Relaxed surfaces of BaMg12 (I4/mmm)

Miller indices refer to the conventional cell with roughly a = 10.6 Å, c = 5.9 Å. A slab's termination, or an adsorbate's site, needn't be the most stable one. Unless it was free, the lattice is the bulk crystal's, which may come from another functional.

A (101) slab (2 Ba and 24 Mg atoms), relaxed in r2SCAN+rVV10 with the first 12 atoms held:
26
Lattice="8.025 0 0 1.0948 7.95 0 0 0 25.7281" pbc="T T F"
Ba 0 0 11.225
Mg 4.013 0 11.225
Mg 5.553 2.836 11.225
Mg 0.547 3.975 11.225
Mg 3.567 5.114 11.225
Mg 6.485 5.653 12.66
Mg 2.472 2.155 13.068
Mg 5.39 0.812 13.808
Mg 7.478 3.021 13.808
Mg 1.54 5.229 13.808
Mg 4.013 6.996 13.808
Mg 4.458 3.886 14.549
Mg 4.548 3.964 8.274
Mg 5.266 0.911 8.637
Mg 7.541 2.838 8.635
Mg 1.621 5.092 8.637
Mg 3.841 7.083 8.635
Mg 6.602 5.755 9.5
Mg 2.56 2.232 9.676
Mg 0.396 0.345 14.979
Mg 3.378 0.959 16.128
Mg 1.411 3.216 16.128
Mg 6.369 2.081 16.485
Mg 2.93 6.025 16.485
Ba 6.884 6.001 16.5
Mg 4.041 3.523 17.626

A (111) slab (5 Ba and 60 Mg atoms), relaxed in r2SCAN+rVV10 with the first 24 atoms held:
65
Lattice="12.0985 0 0 -2.9048 11.7446 0 0 0 26.7366" pbc="T T F"
Ba 3.144 7.009 11.876
Mg 5.914 1.463 12.541
Mg 9.194 5.652 12.541
Mg 0.59 1.642 12.907
Mg 7.741 10.777 12.907
Mg 0.12 4.642 13.036
Mg 6.169 4.642 13.036
Mg -1.333 10.514 13.036
Mg 4.717 10.514 13.036
Mg -0.351 7.641 13.165
Mg 1.692 10.25 13.165
Mg 3.144 3.631 13.531
Mg 6.424 7.82 13.531
Ba 9.194 2.274 14.196
Mg 3.144 0.917 14.861
Mg 9.059 8.472 14.861
Mg 1.692 6.042 15.227
Mg 3.735 8.651 15.227
Mg -1.333 5.779 15.356
Mg 4.717 5.779 15.356
Mg -2.785 11.651 15.356
Mg 3.264 11.651 15.356
Mg 5.699 2.906 15.485
Mg 7.741 5.515 15.485
Mg -0.128 3.942 8.196
Mg 5.337 10.922 8.196
Mg 2.957 2.296 8.313
Mg 9.115 2.335 8.337
Mg -1.394 8.244 8.276
Mg 7.675 8.323 8.313
Mg 0.856 11.119 8.276
Mg 1.683 8.154 8.463
Mg 2.689 5.349 8.567
Mg 4.647 7.85 8.567
Mg 6.004 1.449 9.104
Mg 9.228 5.569 9.104
Ba 12.085 0.011 9.355
Mg -0.162 6.224 10.357
Mg 3.112 10.408 10.357
Mg 4.611 3.787 10.531
Mg 6.625 6.359 10.531
Mg 1.61 3.502 10.723
Mg 7.635 3.494 10.746
Mg 6.181 9.341 10.723
Mg 0.106 9.387 10.687
Mg 8.634 0.639 10.875
Mg 10.646 3.21 10.875
Mg 3.255 0.819 11.207
Mg 9.18 8.388 11.207
Mg 0.38 3.058 15.728
Mg 6.316 10.641 15.728
Ba 0.261 9.267 16.694
Mg 3.088 3.708 16.965
Mg 6.336 7.857 16.965
Mg 7.699 1.42 17.536
Mg 9.663 3.93 17.536
Mg 10.668 1.119 17.611
Mg 1.65 1.016 17.775
Mg 4.699 1.047 17.779
Mg 3.259 6.92 17.774
Mg 9.305 6.931 17.779
Mg 8.604 9.899 17.775
Mg 0.393 5.332 17.897
Mg 4.112 10.083 17.897
Ba 6.209 4.61 18.835

A (321) slab (4 Ba and 48 Mg atoms), relaxed in r2SCAN+rVV10 with the first 22 atoms held:
52
Lattice="8.025 0 0 2.5509 15.6621 0 0 0 26.2926" pbc="T T F"
Mg 5.39 2.673 11.398
Mg 3.363 5.247 11.651
Mg 2.106 11.913 11.689
Ba 0 0 11.835
Mg 4.013 0 11.835
Mg 5.288 7.831 11.835
Mg 8.47 3.749 11.981
Mg 7.212 10.415 12.019
Mg 5.185 12.989 12.272
Mg 8.307 6.975 12.587
Mg 2.918 2.422 13.146
Mg 4.193 10.253 13.146
Mg 8.104 13.532 13.706
Mg 3.201 7.517 14.021
Mg 5.39 1.095 14.312
Mg 9.199 10.092 14.274
Mg 1.823 4.844 14.458
Ba 5.835 4.844 14.458
Mg 3.098 12.676 14.458
Mg 6.28 8.594 14.604
Mg 5.023 15.26 14.642
Mg 0.445 2.171 14.895
Mg 0.42 0.549 8.176
Mg 4.347 4.04 8.805
Mg 10.151 13.423 8.859
Mg 5.339 0.607 9.075
Mg 7.433 3.087 9.114
Ba 4.805 10.805 9.13
Mg 4.115 7.068 9.189
Mg 8.839 10.705 9.171
Mg 5.134 14.554 9.395
Mg 1.336 5.589 9.512
Mg 7.434 8.142 9.693
Mg 2.414 2.14 10.011
Mg 7.625 13.209 10.448
Mg 6.413 5.445 10.55
Mg 2.265 8.731 11.131
Mg 6.107 11.749 15.157
Mg 9.967 15.114 15.788
Mg 8.83 7.251 15.859
Mg 3.375 2.643 16.235
Mg 9.013 12.375 16.619
Mg 7.024 14.969 16.897
Mg 3.378 5.801 16.954
Mg 6.336 2.087 17.091
Mg 7.64 9.69 17.118
Mg 8.617 4.249 17.175
Ba 3.65 9.652 17.169
Mg 4.135 13.486 17.172
Mg 6.299 6.804 17.43
Mg 1.38 0.89 17.533
Mg 6.526 12.192 18.278

A (100) slab (2 Ba and 24 Mg atoms), relaxed in r2SCAN+rVV10 with the first 13 atoms held:
26
Lattice="5.9283 0 0 0 10.5466 0 0 0 24.8351" pbc="T T F"
Mg 2.964 5.273 10.15
Ba 0 0 11.662
Mg 2.964 2.343 11.662
Mg 0 3.762 11.662
Mg 0 6.785 11.662
Mg 2.964 8.203 11.662
Mg 2.964 5.273 13.173
Mg 2.964 0 14.005
Mg 1.482 2.637 14.298
Mg 4.446 2.637 14.298
Mg 1.482 7.91 14.298
Mg 4.446 7.91 14.298
Mg 0 5.273 14.592
Mg 0 0 8.174
Mg 0 5.273 8.858
Mg 1.466 2.644 9.006
Mg 4.462 2.644 9.006
Mg 1.466 7.902 9.006
Mg 4.462 7.902 9.006
Mg 2.964 0 9.334
Mg 0 0 15.624
Mg 2.964 1.534 16.776
Mg 2.964 9.013 16.776
Mg 0 2.895 16.956
Ba 2.964 5.273 17.028
Mg 0 7.652 16.956

A (321) slab (4 Ba and 48 Mg atoms), relaxed in r2SCAN+rVV10 with the first 23 atoms held:
52
Lattice="8.025 0 0 2.5509 15.6621 0 0 0 25.7329" pbc="T T F"
Mg 4.458 3.843 11.083
Mg 10.131 13.491 11.398
Mg 5.553 0.403 11.651
Mg 4.296 7.068 11.689
Mg 7.478 2.987 11.835
Ba 4.741 10.818 11.835
Mg 8.753 10.818 11.835
Mg 1.377 5.571 12.019
Mg 5.185 14.567 11.981
Mg 7.375 8.145 12.272
Mg 2.472 2.131 12.587
Mg 6.383 5.409 13.146
Mg 7.658 13.24 13.146
Mg 2.269 8.687 13.706
Mg 5.39 2.673 14.021
Mg 3.363 5.247 14.274
Mg 2.106 11.913 14.312
Ba 0 0 14.458
Mg 4.013 0 14.458
Mg 5.288 7.831 14.458
Mg 8.47 3.749 14.604
Mg 7.212 10.415 14.642
Mg 5.185 12.989 14.895
Mg 4.047 3.459 7.967
Mg 5.165 11.378 8.162
Mg 9.118 14.818 8.802
Mg 4.302 8.612 8.86
Mg 6.444 2.191 9.112
Ba 6.954 5.944 9.119
Mg 2.057 11.436 9.066
Mg 4.153 13.901 9.12
Mg 2.93 5.918 9.186
Mg 3.548 0.751 9.436
Mg 7.321 9.723 9.394
Mg 1.556 3.269 9.654
Mg 7.15 12.966 10
Mg 1.783 8.381 10.474
Mg 0.566 0.578 10.579
Mg 8.303 6.911 15.178
Mg 4.124 10.248 15.817
Mg 2.986 2.42 15.875
Mg 8.119 13.488 16.229
Mg 3.11 7.522 16.602
Mg 9.231 10.185 16.827
Mg 5.555 0.98 16.958
Mg 1.752 4.901 17.12
Mg 6.472 8.617 17.104
Mg 3.061 12.891 17.089
Ba 5.801 4.799 17.156
Mg 5.324 15.085 17.171
Mg 0.441 2.021 17.423
Mg 6.171 11.668 17.52

A (211) slab (3 Ba and 36 Mg atoms), relaxed in r2SCAN+rVV10 with the first 16 atoms held:
39
Lattice="8.025 0 0 -3.2845 11.1311 0 0 0 27.4017" pbc="T T F"
Mg -0.547 3.521 11.591
Mg 1.823 9.086 11.591
Mg 2.472 2.512 12.12
Mg 1.377 5.989 12.378
Mg 4.296 7.522 12.411
Mg -0.65 8.43 13.231
Ba 0 0 13.436
Mg 4.013 0 13.436
Mg -1.642 5.566 13.436
Mg 5.39 2.701 13.642
Mg 0.445 3.609 14.462
Mg 3.363 5.143 14.494
Mg 2.269 8.62 14.753
Mg 2.918 2.045 15.282
Mg 5.288 7.61 15.282
Mg 0.282 6.601 15.811
Mg 4.025 4.922 8.006
Mg 6.36 3.314 8.825
Mg 3.461 2.116 9.056
Mg 1.462 4.32 9.522
Ba -1.087 7.04 9.651
Mg 2.89 7.012 9.712
Mg 0.536 1.4 9.75
Mg 4.37 9.694 10.116
Mg -0.624 10.67 10.726
Mg 5.569 1.028 10.88
Mg 4.421 4.601 11.174
Mg 5.465 0.552 16.023
Mg -0.811 10.098 15.955
Mg 0.451 1.432 16.944
Mg 4.143 9.646 17.064
Mg 1.875 4.135 17.215
Ba 5.829 4.095 17.231
Mg 3.141 6.813 17.3
Mg -1.578 7.735 18.011
Mg 1.198 9.265 17.991
Mg 3.453 1.346 18.185
Mg 6.336 0.536 18.967
Mg -1.835 10.525 19.06

A (310) slab (8 Ba and 96 Mg atoms), relaxed in r2SCAN+rVV10:
104
Lattice="5.9283 0 0 0 33.3512 0 0 0 29.1405" pbc="T T F"
Mg 1.476 26.716 7.885
Mg 4.453 26.716 7.885
Mg 0 29.311 8.466
Mg 2.964 3.004 8.626
Mg 0 19.488 8.651
Mg 0 4.36 8.805
Mg 2.964 12.401 8.842
Mg 2.964 20.83 8.794
Mg 0 1.308 9.374
Ba 0 23.271 9.376
Mg 1.456 31.818 9.405
Mg 4.473 31.818 9.405
Ba 2.964 6.731 9.475
Mg 2.964 17.825 9.454
Mg 1.509 14.994 9.589
Mg 4.42 14.994 9.589
Mg 2.964 28.981 9.568
Mg 0 12.267 9.908
Mg 2.964 25.557 10.213
Mg 0 9.148 10.275
Mg 0 26.881 10.698
Mg 2.964 0.733 10.756
Mg 2.964 10.24 10.912
Mg 0 17.316 10.853
Mg 1.476 3.389 11.318
Mg 4.453 3.389 11.318
Mg 1.486 19.969 11.344
Mg 4.442 19.969 11.344
Mg 0 29.819 11.598
Mg 0 5.999 11.681
Mg 2.964 22.568 11.701
Mg 2.964 13.126 11.906
Mg 2.964 31.146 11.996
Mg 0 14.464 12.259
Mg 2.964 27.879 12.483
Mg 0 11.244 12.761
Mg 1.481 24.988 12.793
Mg 4.447 24.988 12.793
Ba 0 0.038 12.871
Mg 1.478 8.362 12.879
Mg 4.45 8.362 12.879
Ba 2.964 16.68 13.014
Mg 2.964 5.519 13.124
Mg 0 22.151 13.101
Mg 2.964 2.241 13.686
Mg 0 18.887 13.753
Mg 0 27.414 13.906
Mg 2.964 10.739 14.126
Mg 0 3.557 14.155
Mg 2.964 20.229 14.175
Mg 1.479 30.018 14.43
Mg 4.449 30.018 14.43
Mg 1.479 13.338 14.71
Mg 4.449 13.338 14.71
Mg 0 6.448 14.986
Mg 2.964 23.127 14.965
Mg 2.964 32.618 15.015
Mg 0 15.942 15.235
Mg 0 24.469 15.387
Mg 2.964 7.765 15.454
Mg 2.964 4.486 16.017
Mg 0 21.206 16.039
Ba 2.964 26.676 16.126
Mg 1.478 1.643 16.262
Mg 4.45 1.643 16.262
Ba 0 9.968 16.269
Mg 1.481 18.369 16.347
Mg 4.447 18.369 16.347
Mg 0 32.113 16.38
Mg 2.964 15.477 16.658
Mg 0 28.893 16.882
Mg 2.964 12.211 17.145
Mg 2.964 30.231 17.235
Mg 2.964 20.789 17.44
Mg 0 4.006 17.459
Mg 0 13.538 17.542
Mg 1.476 6.616 17.822
Mg 4.453 6.616 17.822
Mg 1.486 23.388 17.797
Mg 4.442 23.388 17.797
Mg 2.964 33.116 18.229
Mg 0 26.041 18.287
Mg 2.964 9.273 18.385
Mg 0 16.475 18.442
Mg 0 0.857 18.865
Mg 2.964 17.799 18.927
Mg 0 31.09 19.232
Mg 2.964 14.376 19.572
Mg 1.509 28.363 19.551
Mg 4.42 28.363 19.551
Ba 2.964 3.275 19.666
Mg 1.456 11.539 19.735
Mg 4.473 11.539 19.735
Mg 2.964 25.532 19.686
Mg 0 8.697 19.766
Ba 0 20.086 19.765
Mg 0 5.645 20.336
Mg 2.964 22.526 20.347
Mg 2.964 30.955 20.299
Mg 2.964 7.001 20.515
Mg 0 23.868 20.489
Mg 0 14.046 20.675
Mg 1.476 16.64 21.255
Mg 4.453 16.64 21.255

A (110) slab (2 Ba and 24 Mg atoms), relaxed in r2SCAN+rVV10 with the first 11 atoms held:
26
Lattice="5.9283 0 0 2.9641 7.4576 0 0 0 29.0582" pbc="T T F"
Mg 1.482 0 11.629
Mg 4.446 0 11.629
Mg 5.928 2.66 12.698
Mg 2.964 4.798 12.698
Mg 2.964 1.657 13.701
Mg 5.928 5.801 13.701
Ba 0 0 15.358
Mg 1.482 3.729 15.358
Mg 4.446 3.729 15.358
Mg 2.964 1.657 17.014
Mg 5.928 5.801 17.014
Ba 2.964 0 7.858
Mg 1.482 3.729 7.896
Mg 4.446 3.729 7.896
Mg 5.928 1.684 9.592
Mg 2.964 5.774 9.592
Mg 2.964 2.638 10.535
Mg 5.928 4.82 10.535
Mg 5.928 2.672 17.97
Mg 2.964 4.785 17.97
Mg 1.479 0 19.117
Mg 4.449 0 19.117
Mg 2.964 2.635 20.119
Mg 5.928 4.823 20.119
Mg 5.928 1.848 21.03
Mg 2.964 5.61 21.03

A (211) slab (6 Ba and 72 Mg atoms), relaxed in r2SCAN+rVV10:
78
Lattice="12.0985 0 0 5.8097 14.7667 0 0 0 26.8728" pbc="T T F"
Mg 5.93 12.899 7.984
Mg 11.767 12.979 7.983
Mg 6.753 9.898 8.734
Mg 10.795 2.18 8.817
Mg 11.206 10.191 8.762
Mg 2.289 2.898 8.9
Mg 8.915 12.428 8.997
Mg 12.206 5.011 9.068
Mg 4.502 0.345 9.546
Mg 13.487 7.651 9.521
Ba 14.931 11.026 9.484
Mg 7.589 0.113 9.595
Ba 6.073 3.714 9.586
Mg 4.443 7.466 9.561
Mg 10.435 7.42 9.716
Mg 1.362 0.187 9.854
Mg 7.466 7.14 10.055
Mg 16.345 14.265 10.112
Mg 9.572 4.714 10.659
Mg 6.381 12.13 10.86
Mg 8.972 10.09 10.964
Mg 2.819 5.125 11.1
Mg 11.69 12.433 11.101
Mg 12.297 2.894 11.226
Mg 9.152 1.847 11.517
Mg 3.091 1.914 11.649
Mg 5.882 9.216 11.612
Mg 11.927 9.264 11.598
Mg 12.261 6.143 12.17
Mg 9.101 13.512 12.191
Mg 5.426 6.345 12.333
Mg 14.964 8.436 12.306
Mg 14.282 13.738 12.345
Mg 6.09 1.1 12.355
Mg 16.34 11.291 13.01
Mg 7.517 3.922 13.105
Ba 0 0 13.436
Mg 4.538 3.707 13.448
Mg 10.508 3.772 13.421
Ba 8.954 7.383 13.436
Mg 13.37 11.06 13.425
Mg 7.401 10.994 13.452
Mg 10.391 10.844 13.768
Mg 1.568 3.476 13.863
Mg 3.626 1.029 14.528
Mg 12.483 8.422 14.539
Mg 11.818 13.666 14.518
Mg 2.944 6.331 14.567
Mg 8.807 1.254 14.682
Mg 5.647 8.624 14.702
Mg 14.817 12.853 15.224
Mg 5.981 5.503 15.275
Mg 12.027 5.551 15.26
Mg 8.756 12.92 15.356
Mg 5.611 11.872 15.647
Mg 6.218 2.334 15.772
Mg 15.089 9.642 15.773
Mg 8.936 4.677 15.909
Mg 11.528 2.637 16.013
Mg 8.336 10.053 16.214
Mg 1.563 0.502 16.761
Mg 10.442 7.626 16.818
Mg 16.546 14.58 17.018
Mg 7.473 7.346 17.157
Mg 13.465 7.3 17.311
Ba 11.835 11.053 17.287
Mg 13.407 14.421 17.327
Mg 10.32 14.653 17.278
Ba 2.977 3.741 17.388
Mg 4.421 7.116 17.352
Mg 5.702 9.756 17.805
Mg 8.994 2.339 17.876
Mg 15.619 11.868 17.973
Mg 6.702 4.576 18.111
Mg 11.155 4.869 18.139
Mg 7.114 12.586 18.056
Mg 6.141 1.788 18.89
Mg 11.979 1.868 18.889

A (310) slab (4 Ba and 48 Mg atoms), relaxed in r2SCAN+rVV10 with the first 19 atoms held:
52
Lattice="5.9283 0 0 2.9641 16.6756 0 0 0 28.6625" pbc="T T F"
Mg 5.928 14.453 12.162
Mg 5.928 11.195 12.669
Ba 0 0 12.903
Mg 1.482 8.338 12.903
Mg 4.446 8.338 12.903
Mg 2.964 5.481 13.136
Mg 2.964 2.223 13.644
Mg 2.964 10.746 14.015
Mg 5.928 3.569 14.092
Mg 4.446 13.34 14.57
Mg 7.41 13.34 14.57
Mg 5.928 6.437 15.048
Mg 5.928 15.935 15.126
Mg 2.964 7.782 15.497
Mg 2.964 4.525 16.004
Mg 1.482 1.668 16.238
Mg 4.446 1.668 16.238
Ba 5.928 10.005 16.238
Mg 2.964 15.486 16.471
Mg 4.439 10.029 7.962
Mg 7.418 10.029 7.962
Mg 2.964 2.897 8.601
Mg 2.964 12.599 8.577
Mg 5.928 4.25 8.762
Mg 5.928 1.226 9.401
Ba 2.964 6.648 9.419
Mg 4.423 15.073 9.524
Mg 7.434 15.073 9.524
Mg 5.928 12.252 9.728
Mg 5.928 8.917 10.318
Mg 2.964 0.693 10.785
Mg 2.964 10.204 10.792
Mg 1.477 3.352 11.285
Mg 4.451 3.352 11.285
Mg 5.928 5.945 11.737
Mg 2.964 13.112 11.729
Mg 2.964 12.216 17.002
Mg 5.928 4.044 17.445
Mg 5.928 13.566 17.352
Mg 1.477 6.653 17.862
Mg 4.452 6.653 17.862
Mg 5.928 16.48 18.292
Mg 2.964 9.325 18.409
Mg 5.928 0.918 18.876
Mg 2.964 14.441 19.317
Ba 2.964 3.338 19.674
Mg 4.473 11.679 19.65
Mg 7.383 11.679 19.65
Mg 5.928 8.791 19.774
Mg 5.928 5.727 20.386
Mg 5.928 14.292 20.38
Mg 2.964 7.059 20.549

A (411) slab (5 Ba and 60 Mg atoms), relaxed in r2SCAN+rVV10 with the first 24 atoms held:
65
Lattice="11.6056 0 0 0.2498 12.096 0 0 0 28.1956" pbc="T T F"
Mg 11.044 6.062 11.903
Mg 8.199 4.548 12.075
Mg 8.324 10.596 12.075
Mg 5.354 3.035 12.247
Mg 8.27 1.522 12.337
Mg 1.709 3.245 12.412
Mg 1.456 8.575 12.597
Ba 0 0 13.25
Mg 5.803 0 13.25
Mg 5.928 6.048 13.25
Mg 10.399 3.521 13.902
Mg 10.146 8.851 14.087
Mg 3.586 10.574 14.163
Mg 6.501 9.061 14.252
Mg 3.532 1.5 14.424
Mg 3.657 7.548 14.424
Mg 0.812 6.034 14.596
Mg 3.727 4.521 14.685
Mg 8.773 6.244 14.761
Mg 8.52 11.575 14.946
Mg 1.26 2.999 15.598
Ba 7.063 2.999 15.598
Mg 1.385 9.047 15.598
Mg 5.857 6.52 16.251
Mg 10.246 2.586 8.068
Ba 9.33 6.18 8.558
Mg 3.836 12.053 8.62
Mg 7.992 9.768 9.214
Mg 7.519 2.95 9.517
Mg 1.11 4.537 9.491
Mg 3.892 2.979 9.641
Mg 1.114 1.494 9.657
Mg 1.342 7.506 9.69
Mg 9.71 0.1 9.906
Mg 1.445 10.574 9.915
Mg 6.212 0.299 10.182
Mg 5.9 5.504 10.21
Ba 4.764 9.077 10.827
Mg 10.581 9.08 10.821
Mg 10.494 3.073 10.96
Mg 3.292 0.463 11.589
Mg 3.091 5.834 11.726
Mg 8.093 7.579 11.765
Mg 10.346 1.467 16.396
Mg 5.597 11.841 16.417
Mg 1.992 12.035 16.541
Mg 10.704 10.536 16.69
Mg 10.645 4.517 16.841
Mg 10.768 7.542 16.982
Mg 7.861 9.006 17.042
Mg 4.238 9.199 17.042
Mg 3.758 2.497 17.353
Ba 2.485 5.996 18.045
Mg 8.382 5.988 18.006
Mg 8.456 11.99 18.013
Mg 0.921 2.499 18.544
Mg 1.313 9.574 18.564
Mg 8.928 2.824 18.798
Mg 5.91 4.46 18.761
Mg 5.954 1.456 19.138
Mg 11.137 0.042 19.161
Mg 5.988 7.502 19.168
Mg 3.346 12.051 19.244
Mg 6.121 10.552 19.31
Mg 3.689 9.09 20.205

A (211) slab (3 Ba and 36 Mg atoms), relaxed in r2SCAN+rVV10 with the first 16 atoms held:
39
Lattice="8.025 0 0 -3.2845 11.1311 0 0 0 26.6142" pbc="T T F"
Mg 0.445 3.609 11.3
Mg 3.363 5.143 11.332
Mg 2.269 8.62 11.591
Mg 2.918 2.045 12.12
Mg 5.288 7.61 12.12
Mg 0.282 6.601 12.649
Mg 5.39 0.481 12.94
Mg -0.813 10.078 12.907
Mg 0.445 1.389 13.76
Mg 1.823 4.09 13.965
Ba 5.835 4.09 13.965
Mg 4.193 9.655 13.965
Mg 3.201 6.791 14.171
Mg -1.745 7.699 14.991
Mg 1.174 9.232 15.023
Mg 3.363 1.578 15.282
Mg 4.453 4.663 8.297
Mg -0.515 3.537 8.403
Mg 1.839 8.983 8.475
Mg 2.405 2.751 9.183
Mg 1.369 6.013 9.268
Mg 4.257 7.503 9.294
Mg -0.633 8.404 10.08
Mg 3.935 0.001 10.17
Ba -3.277 11.12 10.184
Mg -1.598 5.568 10.335
Mg 5.403 2.665 10.473
Mg 6.368 0.581 15.762
Mg 0.744 6.187 15.865
Mg -1.864 10.624 16.24
Mg 0.261 3.094 16.528
Mg 3.192 4.558 16.66
Mg 6.216 5.548 17.318
Mg 5.285 2.679 17.671
Ba 3.61 8.164 17.726
Mg -0.42 8.303 17.727
Mg 1.104 10.884 17.846
Mg 2.376 1.911 18.265
Mg 7.567 0.753 18.461

A (411) slab (5 Ba and 60 Mg atoms), relaxed in r2SCAN+rVV10 with the first 26 atoms held:
65
Lattice="11.6056 0 0 0.2498 12.096 0 0 0 27.3579" pbc="T T F"
Mg 1.26 2.999 11.76
Ba 7.063 2.999 11.76
Mg 1.385 9.047 11.76
Mg 5.857 6.52 12.412
Mg 5.604 11.851 12.597
Mg 10.399 1.478 12.672
Mg 1.959 12.061 12.762
Mg 10.595 4.499 12.934
Mg 10.72 10.547 12.934
Mg 7.875 9.033 13.106
Mg 10.791 7.52 13.195
Mg 4.23 9.243 13.27
Mg 3.727 2.478 13.456
Ba 2.521 5.999 14.108
Mg 8.324 5.999 14.108
Mg 8.449 12.046 14.108
Mg 1.314 9.519 14.761
Mg 0.812 2.754 14.946
Mg 5.857 4.477 15.021
Mg 8.773 2.964 15.11
Mg 5.928 1.45 15.282
Mg 6.053 7.498 15.282
Mg 6.248 10.519 15.544
Mg 3.333 12.032 15.455
Mg 11.044 0.146 15.619
Mg 10.791 5.477 15.804
Mg 11.198 5.6 7.954
Mg 8.734 7.488 8.122
Mg 8.239 4.525 8.196
Mg 2.918 5.937 8.185
Mg 8.483 10.55 8.252
Mg 8.235 1.514 8.577
Mg 5.251 3.176 8.559
Mg 1.674 3.387 8.806
Mg 0.981 8.309 8.814
Mg 5.972 6.139 9.289
Ba 0.288 12.067 9.346
Mg 6.012 12.084 9.325
Mg 10.364 3.42 10.034
Mg 6.547 9.065 10.284
Mg 3.618 10.543 10.373
Mg 3.5 1.471 10.517
Mg 10.029 8.949 10.457
Mg 3.652 7.563 10.601
Mg 0.72 5.98 10.816
Mg 3.793 4.54 10.937
Mg 8.78 6.212 10.97
Mg 8.498 11.622 11.105
Mg 3.625 2.928 16.403
Mg 3.808 9.007 16.542
Ba 9.618 9.032 16.498
Mg 8.132 0.468 17.125
Mg 7.902 5.719 17.189
Mg 1.329 7.51 17.424
Mg 4.428 5.907 17.453
Mg 1.414 4.524 17.711
Mg 1.512 10.57 17.689
Mg 10.205 2.98 17.79
Mg 6.599 3.073 17.826
Mg 1.448 1.488 17.934
Mg 6.409 8.355 18.136
Mg 10.526 0.002 18.734
Mg 10.529 6.081 18.744
Ba 5.071 11.928 18.804
Mg 3.894 3.434 19.291

A (510) slab (5 Ba and 60 Mg atoms), relaxed in r2SCAN+rVV10 with the first 26 atoms held:
65
Lattice="5.9283 0 0 2.9641 26.8886 0 0 0 26.8795" pbc="T T F"
Mg 2.964 5.467 11.589
Mg 5.928 24.591 11.577
Mg 2.964 10.801 11.807
Ba 0 0 12.037
Mg 1.482 13.444 12.037
Mg 4.446 13.444 12.037
Mg 5.928 16.087 12.266
Mg 2.964 2.298 12.496
Mg 5.928 21.421 12.485
Mg 5.928 3.689 12.774
Mg 4.446 18.615 13.071
Mg 7.41 18.615 13.071
Mg 5.928 6.653 13.367
Mg 2.964 8.044 13.646
Mg 2.964 15.809 13.657
Mg 2.964 21.143 13.876
Ba 5.928 10.342 14.105
Mg 4.446 23.786 14.105
Mg 7.41 23.786 14.105
Mg 5.928 26.429 14.334
Mg 2.964 4.874 14.553
Mg 2.964 12.639 14.565
Mg 5.928 14.031 14.843
Mg 1.482 2.068 15.139
Mg 4.446 2.068 15.139
Mg 5.928 16.995 15.436
Mg 4.438 19.69 8.002
Mg 7.418 19.688 8.003
Mg 2.963 22.306 8.265
Mg 5.929 0.719 8.618
Mg 4.429 24.863 8.915
Mg 7.426 24.864 8.914
Mg 2.965 12.692 9.391
Mg 5.928 14.052 9.431
Mg 5.927 22.109 9.445
Mg 2.964 0.489 9.755
Mg 1.466 3.138 9.95
Ba 2.964 16.504 9.857
Mg 4.463 3.137 9.951
Mg 5.929 5.737 10.318
Mg 5.927 11.094 10.419
Mg 5.928 18.85 10.449
Mg 2.963 20.209 10.771
Mg 1.463 8.307 10.954
Mg 4.465 8.308 10.954
Mg 2.963 23.215 11.318
Mg 2.964 18.213 15.769
Mg 2.964 26.114 15.938
Mg 5.929 4.58 16.029
Mg 1.48 7.224 16.126
Mg 4.448 7.224 16.125
Mg 2.965 9.943 16.325
Ba 5.928 20.641 16.259
Mg 2.967 15.126 16.632
Mg 2.963 23.02 16.67
Mg 5.929 24.36 16.763
Mg 1.46 12.41 17.297
Mg 4.471 12.409 17.296
Mg 2.965 0.51 17.364
Mg 5.929 1.779 17.808
Mg 5.928 9.582 17.755
Mg 5.93 15.066 17.771
Ba 2.963 4.174 18.348
Mg 5.927 6.614 18.734
Mg 2.964 7.993 18.734

A (101) slab (2 Ba and 24 Mg atoms), relaxed in r2SCAN+rVV10 with the first 12 atoms held:
26
Lattice="8.025 0 0 1.0948 7.95 0 0 0 24.6999" pbc="T T F"
Mg 2.635 2.297 10.196
Ba 0 0 11.632
Mg 4.013 0 11.632
Mg 5.553 2.836 11.632
Mg 0.547 3.975 11.632
Mg 3.567 5.114 11.632
Mg 6.485 5.653 13.068
Mg 2.472 2.155 13.475
Mg 5.39 0.812 14.216
Mg 7.478 3.021 14.216
Mg 1.54 5.229 14.216
Mg 4.013 6.996 14.216
Mg 9.023 7.866 8.194
Mg 4.606 4.015 8.689
Mg 5.21 0.993 9.034
Mg 7.534 2.883 9.02
Mg 1.695 5.026 9.034
Mg 3.884 7.07 9.02
Mg 6.701 5.841 9.796
Mg 4.48 3.906 14.854
Mg 0.444 0.387 15.434
Mg 3.401 0.98 16.526
Mg 1.435 3.236 16.526
Mg 6.276 2.129 16.851
Mg 2.966 5.927 16.851
Ba 6.921 6.033 16.859
